Relaxed structures from a DFT study of the asymmetric 64° grain boundary (-1 -3 5)/(-2 0 1) in MnP-type NiSi

They can include metastable forms and reference structures, such as a clean host or a free molecule. Learned potentials proposed many of the starting structures, and made any amorphous part.

A form of the boundary (168 Ni and 168 Si atoms), relaxed in r2SCAN:
336
Lattice="10.0638 0 -0.0088 -0.0565 12.1828 0.0044 -3.5062 4.1814 32.9451" pbc="T T T"
Si 8.382 5.123 -0.004
Si 1.596 7.072 0
Si 1.26 0.356 0.11
Ni 3.885 6.846 0.134
Ni 4.828 9.326 0.248
Ni 2.533 10.687 0.519
Ni 3.489 1.005 0.576
Si 6.119 7.451 0.662
Si 5.773 0.778 0.785
Si 9.045 2.686 0.841
Ni 1.272 2.485 0.92
Si 8.631 8.169 0.924
Ni 2.197 4.984 0.987
Ni -0.109 6.323 1.321
Si 3.508 3.129 1.391
Ni 0.808 8.818 1.356
Si 3.107 8.608 1.53
Si 6.379 10.541 1.619
Si 6.042 3.805 1.686
Ni 8.657 10.299 1.705
Ni 9.669 0.605 1.81
Ni 7.357 1.956 2.148
Si 0.851 10.937 2.127
Ni 8.266 4.424 2.205
Si 0.507 4.252 2.32
Si 3.75 6.185 2.345
Si 3.384 11.69 2.432
Ni 6.029 5.928 2.534
Ni 6.944 8.421 2.571
Ni 4.677 9.806 2.887
Si 8.251 6.544 2.977
Ni 5.609 12.307 2.993
Ni 3.398 1.651 3.241
Si 1.121 1.877 3.162
Si 0.695 7.292 3.231
Si 7.937 12.093 3.161
Ni 4.346 4.11 3.292
Ni 2.034 5.498 3.636
Ni 2.953 7.935 3.737
Si 5.668 2.24 3.771
Si 5.245 7.716 3.894
Ni 0.719 9.406 3.934
Si 8.471 9.617 3.894
Ni 1.672 11.922 3.985
Si 8.209 2.907 4.134
Ni 0.37 3.616 4.527
Si 2.975 10.056 4.479
Ni -0.472 1.093 4.602
Si 2.737 3.477 4.749
Ni 8.166 5.075 4.83
Si 5.882 5.273 4.772
Si 5.517 10.808 4.839
Ni 9.043 7.537 4.867
Si 0.314 5.772 5.321
Ni 6.797 8.896 5.267
Si 0.011 11.051 5.339
Ni 7.794 11.348 5.317
Si 3.266 0.967 5.432
Si 2.867 6.459 5.62
Ni 5.559 0.731 5.683
Ni 6.489 3.181 5.703
Ni 5.05 7.15 6.121
Si 0.69 8.602 6.118
Si 7.819 1.276 6.172
Ni 4.235 4.726 6.199
Si 7.326 6.745 6.242
Ni 3.735 11.056 6.367
Ni 1.368 12.46 6.396
Ni 2.995 8.612 6.501
Si 0.433 2.37 6.557
Ni 1.584 4.399 6.588
Si 4.487 2.591 6.756
Si 5.219 9.384 6.935
Si 7.911 9.751 7.168
Ni 1.421 6.81 7.357
Ni 9.084 7.725 7.444
Si 1.78 10.412 7.416
Ni -0.789 11.574 7.429
Si 7.598 3.717 7.71
Ni 2.53 2.008 7.827
Ni 6.253 1.806 7.947
Si 5.351 5.787 8.046
Si 4.181 12.564 8.033
Ni 8.861 1.856 8.091
Si -0.268 5.506 8.22
Ni 7.579 5.875 8.393
Si 2.402 5.065 8.547
Si 3.968 7.911 8.641
Si 7.406 12.05 8.59
Si 0.774 12.846 8.559
Ni 4.23 3.793 8.736
Ni 0.668 3.512 8.821
Ni 6.343 9.965 8.819
Ni 3.859 10.318 8.844
Si 0.62 8.34 8.931
Si 7.548 8.108 9.026
Ni 0.756 10.569 9.351
Ni 5.561 12.319 9.872
Ni 2.597 12.389 9.907
Si 2.503 2.56 10.005
Si 5.84 2.553 10.026
Ni 2.291 6.868 10.017
Ni -0.918 12.39 10.018
Ni 5.802 6.897 10.093
Si -0.947 2.542 10.203
Ni -0.929 6.858 10.196
Si 4.12 5.407 10.433
Si 0.679 5.258 10.529
Si 7.45 5.265 10.573
Si -1 10.293 10.836
Si 2.459 10.291 10.791
Ni 4.016 8.674 10.934
Si 5.606 10.291 10.897
Ni 7.389 8.789 11.136
Ni 0.72 8.744 11.157
Si 0.823 13.086 11.316
Si 7.351 13.069 11.276
Ni 4.128 3.332 11.402
Si 4.093 13.2 11.357
Ni 0.826 3.243 11.478
Ni 7.429 3.246 11.507
Ni -0.942 5.153 12.248
Ni 2.441 5.2 12.159
Ni 5.747 5.197 12.182
Si -0.974 7.527 12.343
Si 2.409 7.525 12.264
Si 5.723 7.536 12.29
Ni -0.98 11.92 12.526
Ni 2.427 11.898 12.529
Ni 5.723 11.907 12.53
Si 4.055 10.306 12.836
Si 0.713 10.378 12.838
Si 7.41 10.375 12.843
Si 2.472 3.135 13.14
Si -0.918 3.086 13.158
Si 5.767 3.149 13.17
Ni 0.729 13.761 13.48
Ni 4.075 13.763 13.511
Ni 7.384 13.757 13.477
Si 0.756 5.928 13.596
Si 4.083 5.944 13.605
Si 7.426 5.939 13.599
Ni 0.732 8.28 13.716
Ni 4.065 8.261 13.744
Ni 7.407 8.286 13.731
Ni -0.979 10.22 14.537
Ni 2.389 10.207 14.544
Ni 5.738 10.204 14.552
Si -0.977 12.583 14.676
Si 2.39 12.562 14.686
Si 5.73 12.553 14.699
Ni -0.939 4.742 14.831
Ni 2.418 4.755 14.836
Ni 5.769 4.769 14.849
Si 0.751 3.212 15.173
Si 4.102 3.219 15.184
Si 7.439 3.213 15.189
Si -0.958 8.147 15.424
Si 2.398 8.135 15.442
Si 5.754 8.137 15.453
Ni 0.724 6.604 15.768
Ni 4.079 6.601 15.793
Ni 7.435 6.608 15.777
Si 0.7 10.955 15.925
Si 4.068 10.955 15.943
Si 7.421 10.952 15.949
Ni 0.71 13.312 16.059
Ni 4.051 13.312 16.082
Ni 7.404 13.311 16.073
Ni -0.931 3.065 16.867
Ni 2.421 3.064 16.859
Ni 5.763 3.064 16.881
Si -0.948 5.424 16.992
Si 2.404 5.421 16.997
Si 5.772 5.421 17.016
Ni 2.393 9.775 17.148
Ni -0.963 9.768 17.164
Ni 5.749 9.772 17.172
Si 0.718 8.239 17.487
Si 4.074 8.241 17.498
Si 7.43 8.229 17.516
Si -0.967 13.163 17.751
Si 2.37 13.157 17.756
Si 5.721 13.164 17.768
Ni 0.703 11.607 18.091
Ni 4.054 11.621 18.104
Ni 7.412 11.634 18.109
Si 0.743 3.823 18.241
Si 4.082 3.814 18.255
Si 7.449 3.793 18.264
Ni 0.735 6.172 18.389
Ni 4.083 6.169 18.396
Ni 7.452 6.156 18.403
Ni -0.934 8.09 19.21
Ni 2.407 8.115 19.197
Ni 5.741 8.096 19.225
Si -0.954 10.438 19.342
Si 2.389 10.432 19.335
Si 5.717 10.448 19.345
Ni 2.397 2.613 19.429
Ni -0.912 2.619 19.463
Ni 5.743 2.615 19.46
Si 0.706 13.227 19.77
Si 4 13.241 19.801
Si 7.391 13.29 19.783
Si -0.938 6.001 20.097
Si 5.759 5.998 20.103
Si 2.417 6.07 20.104
Ni 0.75 4.469 20.41
Ni 4.046 4.478 20.411
Ni 7.452 4.456 20.415
Si 7.446 8.849 20.597
Si 0.749 8.84 20.651
Si 4.063 8.851 20.676
Ni 7.414 11.223 20.693
Ni 0.725 11.179 20.758
Ni 4.031 11.176 20.781
Ni -0.956 13.13 21.434
Ni 2.344 13.044 21.538
Ni 5.646 13.133 21.463
Si 2.379 3.176 21.584
Si 5.65 3.29 21.625
Si -0.879 3.307 21.665
Ni -0.917 7.587 21.804
Ni 5.752 7.632 21.783
Si 0.867 6.085 22.044
Ni 2.457 7.702 22.006
Si 4.013 6.085 22.15
Si 7.473 6.083 22.104
Si -0.977 11.111 22.367
Si 5.793 11.118 22.412
Si 2.352 10.969 22.508
Ni 7.401 9.518 22.745
Si 7.419 13.834 22.738
Ni 0.67 9.48 22.847
Ni 7.391 3.986 22.922
Ni 4.181 9.508 22.923
Si 0.632 13.823 22.915
Si 3.969 13.816 22.935
Ni 3.875 3.987 23.034
Ni 0.911 4.057 23.069
Ni 5.717 5.807 23.589
Si -1.076 8.268 23.914
Si 5.852 8.036 24.009
Ni 2.613 6.058 24.097
Ni 0.13 6.411 24.122
Ni 5.804 12.864 24.119
Ni 2.242 12.583 24.204
Si 2.505 8.465 24.299
Si 5.699 3.53 24.382
Si -0.933 4.326 24.351
Si 4.07 11.311 24.394
Ni -1.106 10.501 24.548
Si 6.74 10.87 24.721
Ni -2.389 14.52 24.85
Si 2.291 3.812 24.907
Si 1.122 10.589 24.894
Ni 0.22 14.57 24.993
Ni 3.942 14.368 25.114
Si -1.126 12.659 25.231
Ni 7.262 4.802 25.512
Si 4.693 5.964 25.525
Ni -2.612 8.651 25.496
Ni 5.051 9.566 25.583
Si -1.439 6.625 25.772
Si 1.253 6.992 26.005
Si 1.985 13.785 26.184
Ni 3.477 7.764 26.44
Ni 4.888 11.977 26.353
Si 6.039 14.006 26.384
Ni 5.105 3.916 26.545
Ni 2.737 5.32 26.574
Si -0.853 9.631 26.698
Ni 2.237 11.65 26.741
Si 5.782 7.774 26.823
Ni 1.422 9.227 26.819
Si -1.346 15.1 26.769
Ni -0.017 13.195 27.238
Ni 0.97 3.462 27.253
Si 3.605 9.917 27.321
Si 3.206 15.409 27.508
Ni -1.321 5.028 27.623
Si 6.461 5.325 27.602
Si 6.158 10.604 27.619
Ni -0.324 7.48 27.673
Si 0.955 5.568 28.102
Ni -2.571 8.839 28.074
Ni -1.694 11.301 28.111
Si 0.59 11.103 28.169
Si 3.735 12.899 28.192
Ni 6.944 15.283 28.338
Ni 6.102 12.76 28.414
Si 3.497 6.32 28.461
Si -1.736 13.47 28.807
Ni 4.8 4.454 28.956
Si -1.998 6.759 29.046
Ni 5.753 6.97 29.007
Si 1.227 8.66 29.047
Ni 3.519 8.441 29.203
Si 0.804 14.137 29.169
Ni 4.438 10.878 29.305
Ni 2.127 12.266 29.649
Si 5.777 9.084 29.709
Ni 3.074 14.725 29.699
Si -1.465 4.283 29.78
Si 5.352 14.499 29.779
Ni 0.863 4.069 29.948
Si -1.778 9.832 29.964
Ni 1.795 6.57 30.054
Ni -0.472 7.955 30.369
Ni 0.443 10.448 30.406
Si 3.088 4.686 30.508
Si 2.722 10.191 30.596
Si 5.966 12.124 30.62
Ni -1.793 11.952 30.735
Si 5.621 5.439 30.814
Ni -0.885 14.42 30.793
Ni -3.197 15.771 31.13
Ni -2.185 6.077 31.236
Si 0.093 5.835 31.321
Si 0.43 12.571 31.255
Si 3.365 7.768 31.41
Si 2.964 13.247 31.55
Ni 5.664 7.558 31.584
Ni 6.581 10.053 31.619
Si -2.159 8.207 32.017
Ni 4.276 11.392 31.954
Ni 5.201 13.891 32.021
Si -2.573 13.69 32.099
Si 0.699 15.598 32.156
Si 0.354 8.925 32.278
Ni 3.939 5.689 32.422
Ni 2.983 15.371 32.364
Ni 1.645 7.05 32.693
Ni 2.587 9.53 32.807
Si 5.212 16.02 32.83

A form of the boundary (168 Ni and 168 Si atoms), relaxed in r2SCAN:
336
Lattice="10.0638 0 0.0114 -0.0565 12.1828 0.0024 -3.5104 4.1011 32.8663" pbc="T T T"
Si 1.601 7.066 0
Si 1.262 0.359 0.116
Ni 3.89 6.839 0.15
Ni 4.824 9.324 0.239
Ni 2.53 10.683 0.51
Ni 3.491 1.007 0.581
Si 6.124 7.456 0.645
Si 5.777 0.776 0.785
Si 9.052 2.695 0.843
Si 8.64 8.167 0.901
Ni 1.276 2.488 0.951
Ni 2.193 4.981 1.012
Ni -0.103 6.322 1.318
Si 3.516 3.134 1.406
Ni 0.811 8.808 1.358
Si 3.106 8.603 1.528
Si 6.378 10.538 1.609
Si 6.054 3.808 1.683
Ni 8.654 10.294 1.687
Ni 9.671 0.604 1.805
Ni 7.364 1.957 2.149
Si 0.848 10.929 2.115
Ni 8.273 4.431 2.201
Si 0.507 4.262 2.364
Si 3.74 6.167 2.366
Si 3.389 11.684 2.42
Ni 6.024 5.93 2.514
Ni 6.947 8.42 2.555
Ni 4.68 9.798 2.874
Si 8.264 6.562 2.958
Ni 5.615 12.301 2.989
Ni 3.401 1.65 3.232
Si 1.126 1.883 3.18
Si 0.703 7.259 3.245
Si 7.943 12.081 3.151
Ni 4.362 4.092 3.317
Ni 2.045 5.476 3.695
Ni 2.951 7.928 3.737
Si 5.681 2.231 3.768
Si 5.249 7.714 3.886
Ni 0.73 9.39 3.923
Si 8.481 9.604 3.876
Ni 1.677 11.918 3.966
Si 8.234 2.919 4.135
Si 2.985 10.052 4.466
Ni -0.469 1.074 4.553
Ni 0.4 3.628 4.608
Si 2.727 3.474 4.799
Ni 8.184 5.094 4.759
Si 5.906 5.276 4.75
Si 5.536 10.783 4.821
Ni 9.084 7.531 4.856
Ni 6.823 8.874 5.255
Si 0.012 11.049 5.301
Ni 7.799 11.343 5.313
Si 3.282 0.922 5.402
Si 0.322 5.741 5.516
Si 2.903 6.451 5.617
Ni 5.574 0.71 5.67
Ni 6.474 3.175 5.654
Si 7.818 1.306 6.126
Ni 5.087 7.139 6.115
Si 0.714 8.627 6.096
Ni 4.256 4.718 6.202
Si 7.377 6.687 6.229
Ni 3.772 11.029 6.354
Ni 1.376 12.445 6.371
Ni 3.016 8.62 6.481
Si 0.598 2.403 6.553
Si 4.482 2.561 6.692
Ni 9.015 3.997 6.819
Si 5.255 9.359 6.918
Si 7.932 9.716 7.15
Ni 1.481 6.828 7.324
Ni 9.131 7.721 7.421
Si 1.823 10.417 7.425
Ni -0.732 11.497 7.404
Ni 2.576 1.913 7.839
Ni 6.266 1.76 7.925
Ni 8.901 1.768 8.047
Si 5.416 5.749 7.999
Si 4.223 12.523 8.021
Si -0.144 5.525 8.187
Si 2.437 5.014 8.261
Ni 7.641 5.829 8.366
Si 7.434 11.986 8.531
Si 0.8 12.789 8.541
Si 4.007 7.89 8.61
Ni 0.757 3.489 8.742
Si 7.572 3.56 8.655
Ni 4.245 3.749 8.651
Ni 6.375 9.902 8.81
Ni 3.907 10.294 8.832
Si 0.656 8.333 8.914
Si 7.595 8.053 9.009
Ni 0.777 10.539 9.352
Ni 5.604 12.269 9.85
Ni 2.612 12.339 9.893
Si 5.772 2.436 10.022
Si 2.52 2.513 9.973
Ni 2.327 6.83 9.955
Ni 5.796 6.876 10.045
Ni -0.897 12.326 9.991
Si -0.831 2.427 10.192
Ni -0.832 6.826 10.156
Si 4.11 5.354 10.333
Si 0.751 5.2 10.48
Si 7.492 5.358 10.596
Si -0.976 10.237 10.822
Si 2.495 10.249 10.772
Ni 4.045 8.642 10.915
Si 5.639 10.249 10.882
Ni 0.765 8.706 11.139
Ni 7.415 8.742 11.112
Si 7.386 13.023 11.247
Si 0.855 13.018 11.301
Si 4.107 13.132 11.343
Ni 0.866 3.199 11.444
Ni 7.46 3.229 11.375
Ni 4.139 3.293 11.353
Ni 2.478 5.15 12.111
Ni 5.762 5.159 12.117
Ni -0.902 5.114 12.2
Si 2.446 7.473 12.221
Si -0.932 7.49 12.311
Si 5.743 7.496 12.255
Ni -0.952 11.871 12.506
Ni 2.457 11.854 12.514
Ni 5.757 11.866 12.51
Si 0.745 10.333 12.82
Si 4.087 10.266 12.82
Si 7.441 10.329 12.82
Si -0.902 3.045 13.096
Si 2.505 3.087 13.112
Si 5.809 3.11 13.099
Ni 7.411 13.713 13.435
Ni 0.752 13.718 13.451
Ni 4.115 13.723 13.483
Si 0.794 5.884 13.555
Si 4.113 5.901 13.563
Si 7.454 5.892 13.556
Ni 0.769 8.235 13.688
Ni 4.094 8.217 13.714
Ni 7.437 8.235 13.695
Ni -0.95 10.178 14.513
Ni 2.417 10.169 14.52
Ni 5.772 10.163 14.526
Si -0.949 12.543 14.649
Si 2.419 12.529 14.665
Si 5.763 12.513 14.677
Ni -0.909 4.698 14.781
Ni 2.451 4.71 14.796
Ni 5.802 4.724 14.796
Si 0.779 3.171 15.131
Si 4.138 3.176 15.145
Si 7.471 3.165 15.134
Si -0.926 8.102 15.39
Si 2.43 8.094 15.409
Si 5.784 8.093 15.419
Ni 0.758 6.559 15.73
Ni 7.465 6.564 15.737
Ni 4.11 6.556 15.752
Si 0.73 10.917 15.903
Si 4.098 10.917 15.912
Si 7.453 10.914 15.926
Ni 0.732 13.273 16.033
Ni 7.438 13.269 16.047
Ni 4.085 13.272 16.052
Ni -0.904 3.021 16.822
Ni 2.449 3.019 16.817
Ni 5.802 3.018 16.837
Si -0.919 5.376 16.943
Si 2.436 5.374 16.957
Si 5.804 5.374 16.967
Ni -0.931 9.726 17.133
Ni 2.424 9.734 17.117
Ni 5.777 9.731 17.139
Si 0.75 8.197 17.451
Si 4.104 8.197 17.46
Si 7.46 8.189 17.48
Si -0.937 13.126 17.735
Si 2.396 13.115 17.724
Si 5.756 13.12 17.738
Ni 0.732 11.566 18.073
Ni 4.083 11.58 18.073
Ni 7.443 11.592 18.088
Si 7.483 3.747 18.22
Si 0.771 3.777 18.192
Si 4.115 3.762 18.205
Ni 0.762 6.127 18.344
Ni 4.117 6.121 18.349
Ni 7.484 6.112 18.356
Ni -0.903 8.055 19.175
Ni 2.44 8.073 19.155
Ni 5.765 8.056 19.182
Si -0.92 10.398 19.313
Si 2.421 10.39 19.307
Si 5.74 10.407 19.314
Ni -0.877 2.577 19.435
Ni 2.419 2.567 19.387
Ni 5.782 2.572 19.419
Si 0.725 13.18 19.77
Si 4.029 13.204 19.758
Si 7.436 13.246 19.774
Si -0.907 5.962 20.049
Si 2.447 6.025 20.05
Si 5.789 5.957 20.05
Ni 0.777 4.425 20.36
Ni 4.078 4.437 20.355
Ni 7.486 4.419 20.364
Si 0.791 8.795 20.615
Si 4.089 8.818 20.648
Si 7.466 8.8 20.559
Ni 7.436 11.176 20.67
Ni 0.772 11.131 20.752
Ni 4.056 11.14 20.758
Ni 5.668 13.092 21.425
Si 2.427 3.159 21.526
Ni 2.395 12.998 21.517
Ni -0.926 13.061 21.495
Si -0.852 3.268 21.622
Si 5.679 3.273 21.569
Ni 5.769 7.585 21.73
Ni -0.881 7.549 21.757
Si 0.895 6.041 21.987
Si 7.51 6.053 22.047
Ni 2.489 7.649 21.955
Si 4.039 6.042 22.097
Si -0.958 10.933 22.273
Si 5.783 11.09 22.39
Si 2.424 10.936 22.536
Ni 7.366 9.465 22.713
Si 7.366 13.864 22.678
Ni 0.739 9.415 22.824
Si 0.762 13.854 22.848
Ni 7.431 3.964 22.878
Ni 4.207 9.46 22.914
Si 4.014 13.777 22.897
Ni 0.93 4.021 23.019
Ni 3.922 3.951 22.976
Ni 5.757 5.752 23.518
Si -1.061 8.238 23.861
Ni 2.627 5.997 24.037
Si 5.878 7.958 23.956
Ni 0.159 6.389 24.06
Ni 5.777 12.801 24.127
Ni 2.289 12.541 24.218
Si -1.038 12.731 24.214
Si 5.734 3.501 24.328
Si -0.9 4.305 24.338
Si 2.527 8.4 24.259
Ni -1.106 10.462 24.504
Si 4.097 11.277 24.609
Si 6.678 10.766 24.682
Si 2.311 3.768 24.848
Ni -2.367 14.522 24.822
Si 1.118 10.542 24.87
Ni 0.268 14.531 24.944
Ni 3.958 14.378 25.03
Si 4.711 5.874 25.445
Ni -2.597 8.57 25.448
Ni 7.266 4.794 25.465
Ni 5.053 9.463 25.546
Si -1.398 6.574 25.719
Si 1.279 6.932 25.952
Ni -2.481 12.293 26.05
Si 2.053 13.73 26.177
Si 5.936 13.888 26.316
Ni 3.518 7.67 26.388
Ni 5.158 3.846 26.498
Ni 2.762 5.261 26.515
Si -0.843 9.603 26.641
Ni 2.278 11.572 26.667
Si -1.284 14.984 26.743
Si 5.82 7.664 26.773
Ni 1.447 9.151 26.754
Ni 1.016 3.398 27.197
Ni 0.06 13.116 27.215
Si 3.631 9.84 27.252
Si 6.212 10.55 27.354
Si 3.252 15.368 27.468
Ni -1.265 4.948 27.556
Si 6.522 5.241 27.568
Ni -0.289 7.416 27.614
Si 0.998 5.508 28.049
Ni -2.55 8.76 28.013
Si 0.628 11.014 28.119
Ni -1.65 11.197 28.11
Si 3.807 12.817 28.071
Ni 6.134 12.662 28.261
Ni -3.061 15.217 28.305
Si 3.55 6.238 28.404
Si -1.7 13.372 28.735
Ni 4.857 4.373 28.903
Ni 5.804 6.901 28.947
Si -1.947 6.687 28.993
Si 1.285 8.576 28.983
Ni 3.584 8.363 29.133
Si 0.853 14.06 29.102
Ni 4.49 10.815 29.175
Si 5.831 9.032 29.624
Ni 2.173 12.199 29.552
Ni 3.133 14.64 29.637
Si -1.409 4.209 29.718
Si 5.408 14.407 29.689
Ni 0.919 3.989 29.881
Si -1.729 9.728 29.911
Ni 1.854 6.492 29.996
Ni -0.413 7.871 30.315
Si 3.145 4.607 30.449
Ni 0.51 10.36 30.355
Si 2.794 10.123 30.504
Si 6.027 12.029 30.505
Ni -1.739 11.859 30.668
Ni -0.83 14.334 30.72
Si 5.686 5.362 30.755
Ni -3.137 15.687 31.065
Ni -2.12 5.997 31.182
Si 0.48 12.482 31.187
Si 0.156 5.753 31.26
Si 3.428 7.688 31.341
Ni 5.723 7.483 31.511
Si 3.018 13.157 31.464
Ni 6.637 9.969 31.552
Ni 4.341 11.31 31.858
Ni 5.258 13.802 31.919
Si -2.106 8.124 31.969
Si -2.518 13.596 32.026
Si 0.757 15.515 32.085
Si 0.41 8.834 32.225
Ni 3.043 15.284 32.288
Ni 4.004 5.607 32.36
Ni 1.71 6.966 32.631
Ni 2.644 9.452 32.719
Si 5.272 15.931 32.754
Si 4.933 9.225 32.869
